Relaxed structures from a DFT study of As on Ga's site at the As core of the 30° Shockley partial in GaAs (F-43m)

They can include metastable forms and reference structures, such as a clean host or a free molecule. Learned potentials proposed many of the starting structures, and made any amorphous part.

The defect in the dipole's cell (As289Ga287, charge -1, net moment 1 μB), relaxed in r2SCAN:
576
Lattice="21.4436 -19.6645 0.9696 20.3312 19.6645 -0.8532 0 0 16.0337" pbc="T T T"
As 12.496 9.405 -0.363
Ga 28.728 10.242 -0.277
As 17.201 6.136 -0.189
Ga 19.521 6.946 -0.152
Ga 26.46 6.945 -0.2
As 19.496 9.401 -0.159
As 26.432 9.397 -0.2
Ga 14.83 10.214 -0.233
As 14.854 12.675 -0.201
Ga 24.22 3.675 -0.099
As 24.155 6.128 -0.15
Ga 21.813 10.217 -0.149
As 21.817 12.673 -0.107
Ga 17.186 13.486 -0.123
Ga 24.131 13.494 -0.13
As 17.245 15.942 -0.033
As 24.161 15.954 -0.043
Ga 19.575 16.776 0
Ga 12.997 -2.911 0.228
Ga 26.86 -2.859 0.234
Ga 10.743 -6.295 0.449
As 10.768 -3.891 0.414
As 31.641 -3.587 0.396
Ga 31.623 -6.07 0.496
As 8.4 -6.988 0.613
Ga 6.145 -2.899 0.784
Ga 33.996 -2.808 0.868
As 6.261 -0.4 1.02
As 41.191 -0.425 1.127
Ga 3.97 0.441 1.071
Ga 38.91 0.414 1.176
As 4.208 2.89 1.234
As 34.157 -0.366 1.289
Ga 6.571 3.643 1.28
As 9.59 -0.568 1.443
As 6.646 6.111 1.392
Ga 34.485 3.748 1.512
As 34.526 6.189 1.54
Ga 8.988 6.913 1.551
Ga 11.327 10.247 1.616
As 11.437 2.778 1.67
As 32.186 2.997 1.679
As 13.691 6.124 1.712
Ga 29.909 7.004 1.676
As 29.895 9.442 1.7
Ga 13.742 3.665 1.784
As 27.623 6.14 1.795
Ga 16.017 6.943 1.801
As 16.001 9.4 1.785
Ga 18.327 10.213 1.843
Ga 25.281 10.221 1.814
Ga 11.772 0.332 1.948
As 18.44 2.86 1.898
As 25.383 2.858 1.909
Ga 20.749 3.675 1.913
Ga 27.678 3.683 1.852
As 20.686 6.129 1.86
Ga 22.998 6.945 1.855
As 22.971 9.4 1.85
As 18.339 12.669 1.883
As 25.281 12.675 1.854
Ga 20.66 13.488 1.907
As 23.222 -0.42 2.041
As 30.04 -0.408 1.956
Ga 18.589 0.409 2.044
Ga 25.52 0.404 2.006
As 20.702 15.944 1.996
Ga 23.017 16.777 1.987
As 16.301 -0.415 2.066
As 18.719 -16.787 2.219
Ga 21.031 -15.955 2.191
As 21.046 -3.685 2.178
Ga 16.413 -2.868 2.185
Ga 23.357 -2.871 2.185
As 21.102 -13.5 2.259
Ga 16.497 -12.668 2.315
Ga 23.421 -12.68 2.271
As 16.504 -10.219 2.33
As 23.449 -10.225 2.292
Ga 18.812 -9.404 2.288
Ga 25.776 -9.419 2.339
As 18.792 -6.952 2.262
As 25.769 -6.962 2.306
Ga 14.164 -6.153 2.325
Ga 21.102 -6.137 2.25
As 14.123 -3.702 2.258
As 28.052 -3.682 2.282
Ga 9.597 -2.896 2.313
Ga 30.371 -2.822 2.321
Ga 28.094 -6.139 2.377
Ga 32.165 0.657 2.382
As 30.449 -10.271 2.483
Ga 11.884 -9.441 2.456
As 11.874 -7.004 2.469
As 32.791 -6.94 2.536
Ga 7.255 -6.159 2.641
As 7.301 -3.707 2.728
Ga 35.133 -6.153 2.761
As 35.186 -3.695 2.851
Ga 37.541 -2.892 2.95
As 2.787 -0.421 3.019
As 7.614 0.248 3.102
Ga 0.512 0.423 3.053
As 37.778 -0.438 3.166
Ga 35.498 0.364 3.257
As 7.747 2.787 3.313
As 35.61 2.853 3.467
Ga 10.181 3.537 3.609
As 10.149 6.038 3.585
Ga 33.379 6.996 3.563
As 12.488 9.392 3.647
Ga 31.082 3.852 3.694
As 31.05 6.267 3.684
Ga 12.485 6.911 3.691
Ga 28.741 10.239 3.725
As 14.935 2.853 3.827
As 28.84 2.864 3.844
As 17.193 6.126 3.821
Ga 26.467 6.957 3.805
As 19.492 9.395 3.848
As 26.437 9.408 3.806
Ga 14.822 10.213 3.777
As 14.843 12.677 3.81
As 21.919 2.855 3.929
Ga 17.255 3.671 3.882
Ga 24.22 3.675 3.908
As 24.162 6.129 3.857
Ga 19.514 6.94 3.857
Ga 21.809 10.213 3.858
As 21.816 12.669 3.898
Ga 17.176 13.486 3.891
Ga 24.13 13.492 3.875
As 19.767 -0.416 4.048
Ga 15.073 0.403 4.03
Ga 22.06 0.403 4.034
Ga 28.912 0.382 3.98
As 17.228 15.942 3.988
As 24.164 15.949 3.958
Ga 19.556 16.777 4.017
As 12.771 -0.441 4.073
As 26.628 -0.422 4.054
As 22.168 -16.78 4.19
Ga 17.57 -15.964 4.241
Ga 24.496 -15.941 4.211
As 17.577 -3.688 4.194
As 24.533 -3.694 4.213
Ga 19.877 -2.867 4.169
Ga 26.849 -2.867 4.25
As 17.637 -13.505 4.302
As 24.578 -13.491 4.28
Ga 19.947 -12.683 4.271
Ga 26.919 -12.702 4.346
As 19.966 -10.227 4.29
Ga 15.35 -9.406 4.343
Ga 22.282 -9.411 4.292
As 15.329 -6.959 4.322
As 22.268 -6.957 4.265
Ga 17.631 -6.138 4.265
Ga 24.588 -6.148 4.293
Ga 12.946 -2.887 4.252
As 13.05 -10.234 4.435
As 26.953 -10.236 4.356
As 29.298 -6.941 4.407
Ga 10.686 -6.126 4.448
As 10.644 -3.66 4.408
As 31.656 -3.587 4.401
Ga 29.287 -9.417 4.46
Ga 31.628 -6.071 4.501
As 8.398 -6.98 4.617
Ga 6.137 -2.865 4.769
Ga 34.035 -2.847 4.861
Ga 32.249 0.652 4.865
As 6.124 -0.398 5.036
Ga 3.876 0.449 5.051
As 41.14 -0.422 5.163
Ga 38.854 0.412 5.222
As 4.195 2.888 5.244
As 34.368 -0.433 5.286
Ga 6.565 3.645 5.332
As 6.639 6.115 5.383
Ga 34.506 3.752 5.489
As 34.535 6.191 5.543
As 32.223 2.977 5.642
Ga 8.986 6.906 5.558
Ga 11.325 10.246 5.624
As 11.398 2.794 5.694
As 13.68 6.115 5.726
Ga 29.904 7.016 5.714
As 29.892 9.452 5.72
Ga 13.729 3.652 5.797
Ga 27.671 3.689 5.83
As 27.619 6.145 5.803
Ga 16.01 6.936 5.808
As 15.998 9.395 5.791
Ga 18.325 10.207 5.849
Ga 25.273 10.208 5.823
As 30.239 -0.352 5.949
As 18.438 2.857 5.905
As 25.377 2.858 5.918
Ga 20.748 3.671 5.922
As 20.684 6.124 5.867
Ga 22.995 6.939 5.861
As 22.964 9.392 5.857
As 18.34 12.663 5.888
As 25.264 12.657 5.863
Ga 20.66 13.485 5.912
As 16.29 -0.418 6.03
Ga 18.582 0.406 6.024
Ga 25.485 0.404 6.043
As 20.705 15.94 5.998
Ga 23.019 16.778 5.987
As 23.197 -0.423 6.064
Ga 11.587 0.365 6.082
As 18.705 -16.788 6.233
Ga 21.021 -15.954 6.207
As 21.042 -3.687 6.189
Ga 16.403 -2.869 6.182
Ga 23.352 -2.874 6.196
As 21.098 -13.499 6.27
Ga 16.503 -12.665 6.32
Ga 23.418 -12.677 6.286
As 16.506 -10.217 6.339
As 23.45 -10.221 6.301
Ga 18.813 -9.403 6.298
Ga 25.78 -9.415 6.347
As 18.791 -6.952 6.273
As 25.778 -6.955 6.312
Ga 14.159 -6.151 6.324
Ga 21.101 -6.139 6.261
As 14.113 -3.702 6.252
As 28.075 -3.663 6.286
Ga 30.399 -2.785 6.32
Ga 11.877 -9.423 6.435
As 11.86 -6.982 6.419
Ga 28.106 -6.126 6.383
As 30.448 -10.276 6.488
As 32.787 -6.94 6.547
Ga 9.531 -2.962 6.515
Ga 7.234 -6.184 6.643
As 7.236 -3.747 6.731
Ga 35.126 -6.152 6.781
As 35.169 -3.692 6.886
Ga 37.519 -2.88 6.972
As 9.541 -0.593 6.976
As 2.777 -0.423 7.033
Ga 7.359 0.413 7.018
Ga 0.514 0.422 7.064
As 37.693 -0.42 7.222
Ga 35.401 0.443 7.345
As 7.756 2.837 7.337
As 35.593 2.9 7.487
Ga 10.154 3.581 7.628
As 10.156 6.068 7.602
Ga 33.373 6.994 7.564
Ga 31.083 3.733 7.679
As 31.069 6.185 7.681
Ga 12.487 6.927 7.703
As 12.493 9.402 7.655
Ga 28.726 10.244 7.735
As 14.941 2.845 7.835
As 28.812 2.887 7.841
As 17.194 6.129 7.828
Ga 26.459 6.945 7.815
As 26.43 9.396 7.815
Ga 14.828 10.212 7.785
As 14.852 12.673 7.816
Ga 28.999 0.442 7.913
As 21.916 2.852 7.938
Ga 17.252 3.675 7.888
Ga 24.219 3.673 7.917
As 24.154 6.126 7.867
Ga 19.515 6.94 7.865
As 19.491 9.395 7.857
Ga 21.808 10.211 7.866
As 21.811 12.666 7.907
Ga 17.184 13.485 7.895
Ga 24.123 13.489 7.883
As 26.701 -0.411 8.029
Ga 15.154 0.394 8.032
Ga 22.029 0.399 8.048
As 17.242 15.94 7.986
As 24.153 15.942 7.966
Ga 19.57 16.774 8.023
As 12.891 -0.442 8.062
As 19.732 -0.417 8.056
As 22.168 -16.781 8.2
Ga 24.496 -15.946 8.227
As 17.563 -3.686 8.199
As 24.543 -3.688 8.218
Ga 19.865 -2.868 8.177
Ga 26.861 -2.86 8.249
Ga 17.571 -15.958 8.257
As 17.636 -13.501 8.313
As 24.578 -13.494 8.29
Ga 19.947 -12.681 8.283
As 19.97 -10.226 8.299
Ga 22.285 -9.408 8.301
As 15.316 -6.96 8.327
As 22.274 -6.954 8.272
Ga 17.621 -6.138 8.272
Ga 24.594 -6.143 8.299
Ga 12.953 -2.896 8.258
Ga 26.921 -12.707 8.354
As 13.032 -10.224 8.432
As 26.952 -10.24 8.363
Ga 15.34 -9.409 8.35
As 29.295 -6.943 8.416
As 10.715 -3.843 8.447
As 31.641 -3.588 8.413
Ga 29.286 -9.419 8.466
Ga 10.728 -6.25 8.467
Ga 31.623 -6.071 8.512
As 8.396 -6.988 8.621
Ga 6.123 -2.876 8.772
Ga 33.997 -2.808 8.886
As 6.194 -0.416 8.999
Ga 3.941 0.428 9.04
As 41.172 -0.428 9.174
Ga 38.898 0.413 9.211
As 4.217 2.882 9.249
As 34.16 -0.366 9.31
Ga 6.583 3.674 9.329
As 6.639 6.136 9.405
Ga 34.485 3.748 9.528
As 34.525 6.189 9.552
Ga 8.986 6.923 9.571
Ga 11.329 10.252 9.633
As 11.417 2.794 9.692
As 32.185 2.997 9.696
As 13.688 6.123 9.732
Ga 29.908 7.005 9.692
As 29.892 9.442 9.713
Ga 13.732 3.661 9.799
As 27.622 6.139 9.811
Ga 16.015 6.941 9.817
As 16.001 9.4 9.802
Ga 25.273 10.208 9.829
As 9.499 -0.604 9.915
As 18.435 2.856 9.913
As 25.383 2.857 9.925
Ga 20.745 3.671 9.929
Ga 27.678 3.682 9.868
As 20.682 6.124 9.876
Ga 22.993 6.939 9.871
As 22.964 9.391 9.866
Ga 18.327 10.213 9.859
As 18.341 12.669 9.9
As 25.267 12.657 9.868
Ga 20.662 13.489 9.923
As 30.041 -0.408 9.972
Ga 11.695 0.357 10.041
Ga 25.521 0.403 10.02
As 20.712 15.945 10.013
Ga 23.03 16.78 9.998
As 16.285 -0.419 10.072
As 23.224 -0.421 10.052
Ga 18.577 0.405 10.052
As 18.715 -16.787 10.241
Ga 21.027 -15.954 10.216
As 21.047 -3.687 10.19
Ga 16.404 -2.871 10.199
Ga 23.357 -2.873 10.199
As 21.101 -13.5 10.28
Ga 16.497 -12.669 10.331
Ga 23.421 -12.679 10.297
As 16.504 -10.221 10.343
As 23.449 -10.225 10.312
Ga 18.812 -9.405 10.304
As 18.792 -6.954 10.275
As 25.77 -6.962 10.321
Ga 14.159 -6.154 10.339
Ga 21.103 -6.139 10.265
As 14.113 -3.704 10.267
As 28.052 -3.682 10.298
Ga 30.371 -2.822 10.338
Ga 25.777 -9.42 10.355
Ga 28.094 -6.139 10.393
Ga 9.549 -2.962 10.43
Ga 32.166 0.657 10.4
As 30.451 -10.263 10.499
Ga 11.881 -9.442 10.464
As 11.87 -7.008 10.471
As 32.793 -6.935 10.553
Ga 7.239 -6.188 10.649
As 7.254 -3.752 10.723
Ga 35.134 -6.151 10.779
As 35.187 -3.693 10.87
Ga 37.543 -2.891 10.971
As 2.826 -0.42 11.04
Ga 7.537 0.38 10.971
Ga 0.544 0.42 11.084
As 37.775 -0.439 11.199
Ga 35.496 0.366 11.284
As 7.789 2.828 11.329
As 35.608 2.856 11.485
Ga 10.168 3.585 11.621
As 10.167 6.072 11.607
Ga 33.378 6.992 11.576
Ga 31.08 3.853 11.71
As 31.048 6.267 11.7
Ga 12.494 6.93 11.71
As 12.497 9.406 11.664
Ga 28.738 10.23 11.743
As 14.936 2.849 11.842
As 17.194 6.126 11.837
Ga 26.465 6.953 11.821
As 26.434 9.403 11.823
Ga 14.829 10.221 11.794
As 14.849 12.684 11.828
As 21.919 2.854 11.944
As 28.839 2.863 11.86
Ga 17.254 3.671 11.898
Ga 24.22 3.673 11.923
As 24.16 6.127 11.873
Ga 19.514 6.94 11.874
As 19.492 9.395 11.865
Ga 21.81 10.213 11.875
As 21.818 12.668 11.915
Ga 17.183 13.49 11.908
Ga 24.133 13.49 11.89
Ga 22.065 0.402 12.044
Ga 28.91 0.382 11.995
As 17.239 15.946 12.006
As 24.176 15.946 11.973
Ga 19.57 16.778 12.034
As 12.805 -0.45 12.104
As 19.774 -0.417 12.051
As 26.627 -0.423 12.069
Ga 15.099 0.399 12.054
As 22.179 -16.781 12.208
Ga 24.512 -15.954 12.226
As 17.582 -3.691 12.202
As 24.533 -3.695 12.229
Ga 19.88 -2.868 12.182
Ga 17.569 -15.963 12.261
As 17.636 -13.505 12.321
As 24.584 -13.498 12.3
Ga 19.947 -12.682 12.291
As 19.966 -10.226 12.308
Ga 22.282 -9.41 12.31
As 15.331 -6.965 12.331
As 22.267 -6.956 12.282
Ga 17.633 -6.141 12.279
Ga 24.589 -6.149 12.31
Ga 12.955 -2.899 12.272
Ga 26.849 -2.868 12.266
Ga 26.92 -12.692 12.367
As 13.05 -10.24 12.443
As 26.953 -10.229 12.376
Ga 15.35 -9.411 12.357
As 29.299 -6.937 12.425
As 10.672 -3.737 12.449
As 31.656 -3.585 12.418
Ga 29.287 -9.412 12.477
Ga 10.699 -6.185 12.476
Ga 31.628 -6.068 12.518
As 8.393 -6.992 12.632
Ga 6.161 -2.898 12.774
Ga 34.034 -2.846 12.879
Ga 32.244 0.654 12.883
As 6.332 -0.437 12.97
Ga 4.045 0.421 13.027
As 41.169 -0.423 13.191
Ga 38.875 0.413 13.247
As 4.243 2.879 13.25
As 34.361 -0.432 13.306
Ga 6.604 3.672 13.317
As 6.649 6.134 13.406
Ga 34.504 3.754 13.507
As 34.533 6.193 13.56
Ga 8.993 6.923 13.575
Ga 11.329 10.254 13.64
As 11.404 2.791 13.705
As 32.221 2.979 13.66
As 13.686 6.117 13.742
Ga 29.903 7.013 13.733
As 29.892 9.448 13.739
Ga 13.734 3.653 13.812
Ga 27.67 3.687 13.847
As 27.618 6.143 13.82
Ga 16.014 6.939 13.825
As 16.002 9.398 13.808
Ga 25.274 10.206 13.84
As 18.445 2.859 13.92
As 25.376 2.857 13.934
Ga 20.752 3.674 13.937
As 20.686 6.127 13.884
Ga 22.997 6.94 13.877
As 22.965 9.392 13.875
Ga 18.329 10.211 13.866
As 18.348 12.668 13.906
As 25.265 12.655 13.882
Ga 20.669 13.491 13.929
As 16.339 -0.422 14.034
As 30.235 -0.351 13.967
Ga 18.617 0.409 14.034
As 20.724 15.948 14.016
Ga 23.045 16.785 14
As 23.197 -0.423 14.079
Ga 11.695 0.371 14.125
Ga 25.484 0.403 14.059
Ga 21.028 -15.958 14.222
As 21.043 -3.686 14.205
Ga 16.424 -2.874 14.197
Ga 23.352 -2.874 14.212
As 18.712 -16.787 14.25
As 21.101 -13.501 14.288
Ga 16.501 -12.664 14.337
Ga 23.423 -12.679 14.301
As 23.451 -10.223 14.319
Ga 18.812 -9.403 14.315
As 18.791 -6.952 14.29
As 25.777 -6.954 14.332
Ga 14.171 -6.167 14.339
Ga 21.1 -6.138 14.277
As 14.139 -3.719 14.259
As 28.074 -3.662 14.303
Ga 30.398 -2.785 14.337
As 16.504 -10.217 14.356
Ga 25.78 -9.415 14.368
As 11.879 -7.02 14.44
Ga 28.105 -6.125 14.401
As 30.453 -10.263 14.507
Ga 11.885 -9.452 14.454
Ga 9.561 -3.063 14.53
As 32.79 -6.934 14.564
Ga 7.237 -6.2 14.666
Ga 35.129 -6.148 14.798
As 7.242 -3.761 14.756
As 35.172 -3.689 14.903
Ga 37.523 -2.879 14.987
As 9.627 -0.669 14.992
As 2.896 -0.416 15.03
Ga 7.445 0.408 15.027
Ga 0.596 0.417 15.07
As 37.694 -0.419 15.233
As 7.787 2.838 15.336
Ga 35.401 0.445 15.36
As 35.593 2.903 15.503
Ga 10.18 3.585 15.649
As 10.164 6.071 15.615
Ga 33.374 6.99 15.586
Ga 31.081 3.733 15.697
As 31.069 6.184 15.699
Ga 12.493 6.93 15.717
Ga 28.996 0.442 15.931
As 14.956 2.854 15.85
As 28.811 2.887 15.859
Ga 17.265 3.684 15.904
As 26.698 -0.41 16.047
Ga 15.242 0.412 16.034
As 21.918 2.854 15.956
As 13.008 -0.454 16.057
As 19.741 -0.415 16.078
Ga 22.036 0.4 16.068
As 22.187 -16.783 16.211
Ga 24.514 -15.955 16.219
As 17.571 -3.687 16.219
As 24.542 -3.686 16.236
Ga 19.872 -2.866 16.195
Ga 17.572 -15.957 16.272
As 17.635 -13.5 16.33
As 24.587 -13.5 16.303
Ga 19.946 -12.68 16.298
As 19.968 -10.225 16.316
Ga 22.284 -9.407 16.317
As 15.322 -6.963 16.348
As 22.273 -6.953 16.289
Ga 17.625 -6.139 16.291
Ga 24.593 -6.142 16.317
Ga 26.927 -12.709 16.374
As 26.954 -10.241 16.386
Ga 15.342 -9.412 16.369
As 29.295 -6.941 16.435
As 13.036 -10.23 16.458
Ga 29.286 -9.417 16.485
